Relaxed surfaces of CaIrO3 (Pnma)

Miller indices refer to the conventional cell with roughly a = 5.6 Å, b = 7.6 Å, c = 5.3 Å. A slab's termination, or an adsorbate's site, needn't be the most stable one. Unless it was free, the lattice is the bulk crystal's, which may come from another functional.

A (010) slab (8 Ca, 8 Ir and 24 O atoms, net moment 3.1 μB), relaxed in RPBE with the first 20 atoms held:
40
Lattice="5.4123 0 0 0 5.6952 0 0 0 29.0812" pbc="T T F"
O 3.094 2.676 6.205
O 5.025 5.524 6.205
Ca 2.816 0.394 6.433
Ca 5.303 3.242 6.433
O 1.012 1.744 7.766
O 1.694 4.592 7.766
Ir 2.691 2.846 8.186
Ir 0.015 5.694 8.186
O 3.706 1.086 8.552
O 4.412 3.934 8.552
O 0.576 0.244 10.159
Ca 5.319 2.499 10.159
O 2.13 3.092 10.159
Ca 2.799 5.347 10.159
O 3.748 1.124 11.692
O 4.37 3.972 11.692
Ir 0 0 12.108
Ir 2.706 2.848 12.108
O 1.042 1.723 12.524
O 1.664 4.571 12.524
Ca 2.607 0.34 14.063
O 3.274 2.616 14.054
Ca 0.1 3.188 14.063
O 4.845 5.463 14.054
O 1.054 1.678 15.562
O 1.652 4.526 15.562
Ir 2.703 2.813 16.018
Ir 0.003 5.66 16.018
O 3.749 1.099 16.43
O 4.369 3.946 16.43
O 0.629 0.23 17.916
O 2.077 3.078 17.916
Ca 5.245 2.482 18.012
Ca 2.874 5.329 18.012
O 3.974 1.14 19.452
O 4.144 3.987 19.452
Ir 2.559 2.555 19.883
Ir 0.147 5.403 19.883
O 1.331 1.188 20.416
O 1.375 4.036 20.416

A (010) slab (8 Ca, 8 Ir and 24 O atoms, net moment 3 μB), relaxed in RPBE with the first 20 atoms held:
40
Lattice="5.4123 0 0 0 5.6952 0 0 0 29.0812" pbc="T T F"
O 1.331 1.225 6.175
O 1.375 4.072 6.175
Ir 2.56 2.593 6.708
Ir 0.146 5.441 6.708
O 3.973 1.178 7.138
O 4.145 4.025 7.138
Ca 5.25 2.516 8.58
Ca 2.868 5.364 8.58
O 0.626 0.269 8.668
O 2.08 3.116 8.668
O 3.748 1.124 10.159
O 4.37 3.972 10.159
Ir 0 0 10.575
Ir 2.706 2.848 10.575
O 1.042 1.723 10.991
O 1.664 4.571 10.991
Ca 2.613 0.348 12.524
O 3.282 2.603 12.524
Ca 0.093 3.196 12.524
O 4.836 5.451 12.524
O 1.038 1.721 14.05
O 1.668 4.568 14.05
Ir 2.705 2.842 14.469
Ir 0.001 5.69 14.469
O 3.749 1.119 14.906
O 4.37 3.967 14.906
O 0.567 0.219 16.416
Ca 5.328 2.476 16.416
O 2.139 3.067 16.416
Ca 2.79 5.324 16.416
O 3.704 1.061 18.026
O 4.414 3.908 18.026
Ir 2.693 2.821 18.39
Ir 0.013 5.669 18.39
O 1.012 1.72 18.808
O 1.694 4.567 18.808
Ca 2.815 0.37 20.143
Ca 5.304 3.217 20.143
O 3.094 2.652 20.37
O 5.025 5.499 20.37

A (010) slab with Cl added as an adsorbate (16 Ca, 1 Cl, 16 Ir and 48 O atoms, net moment 8.5 μB), relaxed in RPBE with the first 40 atoms held:
81
Lattice="5.4123 5.6952 0 -5.4123 5.6952 0 0 0 29.0812" pbc="T T F"
O 1.375 4.072 6.175
O -4.081 6.92 6.175
O 1.331 6.92 6.175
O 1.375 9.768 6.175
Ir 0.146 5.441 6.708
Ir -2.853 8.289 6.708
Ir 2.56 8.289 6.708
Ir 0.146 11.136 6.708
O -1.267 4.025 7.138
O -1.439 6.873 7.138
O 3.973 6.873 7.138
O -1.267 9.72 7.138
Ca -0.162 2.516 8.58
Ca -2.544 5.364 8.58
Ca 2.868 5.364 8.58
Ca -0.162 8.211 8.58
O 2.08 3.116 8.668
O -4.786 5.964 8.668
O 0.626 5.964 8.668
O 2.08 8.811 8.668
O -1.042 3.972 10.159
O -1.664 6.819 10.159
O 3.748 6.819 10.159
O -1.042 9.667 10.159
Ir 0 0 10.575
Ir -2.706 2.848 10.575
Ir 2.706 2.848 10.575
Ir 0 5.695 10.575
O 1.042 1.723 10.991
O -3.748 4.571 10.991
O 1.664 4.571 10.991
O 1.042 7.419 10.991
O -2.13 2.603 12.524
Ca 0.093 3.196 12.524
O -0.576 5.451 12.524
O 4.836 5.451 12.524
Ca -2.799 6.043 12.524
Ca 2.613 6.043 12.524
O -2.13 8.298 12.524
Ca 0.093 8.891 12.524
O 1.036 1.717 14.045
O 1.673 4.569 14.044
O -3.74 4.563 14.057
O 1.03 7.418 14.055
Ir 0.001 5.688 14.463
Ir -2.71 8.537 14.465
Ir 2.709 8.53 14.469
Ir 0.001 11.382 14.468
O -1.034 3.955 14.892
O -1.674 6.804 14.887
O 3.749 6.808 14.906
O -1.045 9.662 14.912
Ca -0.088 2.472 16.422
O 2.139 3.055 16.41
Ca -2.626 5.296 16.41
Ca 2.803 5.329 16.428
O -4.848 5.906 16.415
O 0.557 5.871 16.409
Ca -0.084 8.165 16.415
O 2.161 8.702 16.428
O -1.717 6.786 17.934
O -1.007 3.915 17.98
O 3.726 6.738 18.041
O -0.985 9.602 18.021
Ir 2.688 2.838 18.374
Ir -0.02 5.677 18.371
Ir 2.743 8.487 18.412
Ir 0.018 11.366 18.395
O 0.994 1.75 18.841
O -3.69 4.544 18.773
O 1.681 4.595 18.821
O 1.028 7.399 18.809
O -0.6 5.562 20.212
Ca -2.804 6.086 20.194
Ca -0.073 8.873 20.175
O -2.224 2.634 20.327
O -2.269 8.316 20.265
Ca 0.052 3.359 20.392
O 5.116 5.467 20.363
Ca 2.85 5.986 20.375
Cl 1.569 4.633 22.44

A (010) slab with Cl added as an adsorbate (16 Ca, 1 Cl, 16 Ir and 48 O atoms, net moment 7.3 μB), relaxed in RPBE with the first 40 atoms held:
81
Lattice="5.4123 5.6952 0 -5.4123 5.6952 0 0 0 29.0812" pbc="T T F"
O -2.319 2.676 6.205
O -0.387 5.524 6.205
O 5.025 5.524 6.205
O -2.319 8.371 6.205
Ca -0.11 3.242 6.433
Ca -2.596 6.09 6.433
Ca 2.816 6.09 6.433
Ca -0.11 8.937 6.433
O 1.012 1.744 7.766
O -3.718 4.592 7.766
O 1.694 4.592 7.766
O 1.012 7.439 7.766
Ir 2.691 2.846 8.186
Ir -5.397 5.694 8.186
Ir 0.015 5.694 8.186
Ir 2.691 8.541 8.186
O -1 3.934 8.552
O -1.706 6.782 8.552
O 3.706 6.782 8.552
O -1 9.629 8.552
Ca -0.093 2.499 10.159
O 2.13 3.092 10.159
Ca -2.613 5.347 10.159
Ca 2.799 5.347 10.159
O -4.836 5.94 10.159
O 0.576 5.94 10.159
Ca -0.093 8.195 10.159
O 2.13 8.787 10.159
O -1.042 3.972 11.692
O -1.664 6.819 11.692
O 3.748 6.819 11.692
O -1.042 9.667 11.692
Ir 0 0 12.108
Ir -2.706 2.848 12.108
Ir 2.706 2.848 12.108
Ir 0 5.695 12.108
O 1.042 1.723 12.524
O -3.748 4.571 12.524
O 1.664 4.571 12.524
O 1.042 7.419 12.524
O 4.838 5.468 14.046
O -2.14 2.615 14.057
Ca 0.092 3.188 14.056
O -0.565 5.458 14.055
Ca -2.799 6.034 14.067
Ca 2.599 6.042 14.069
O -2.132 8.297 14.056
Ca 0.095 8.884 14.063
O 1.046 1.693 15.559
O -3.772 4.529 15.55
O 1.654 4.537 15.588
O 1.049 7.389 15.572
Ir -0.001 5.665 16.017
Ir -2.725 8.519 16.015
Ir 2.708 8.522 16.024
Ir -0.009 11.368 16.006
O -1.037 3.948 16.433
O -1.673 6.793 16.416
O 3.743 6.801 16.427
O -1.06 9.653 16.412
O -4.775 5.918 17.89
O 0.635 5.952 17.911
O 2.085 8.815 17.92
Ca -0.105 2.511 18.042
O 2.128 3.028 17.969
Ca 2.872 5.316 18.016
Ca -2.523 5.381 18.043
Ca -0.159 8.199 17.97
O -1.202 4.036 19.449
O 3.958 6.864 19.424
O -1.176 9.729 19.449
O -1.399 6.874 19.451
Ir -5.221 5.502 19.872
Ir 0.193 5.502 19.889
Ir 2.597 8.347 19.87
Ir -2.708 8.369 19.999
O -4.122 7.03 20.349
O -3.951 4.172 20.409
O 1.455 4.189 20.424
O 1.326 7.015 20.4
Cl -1.994 8.281 22.186
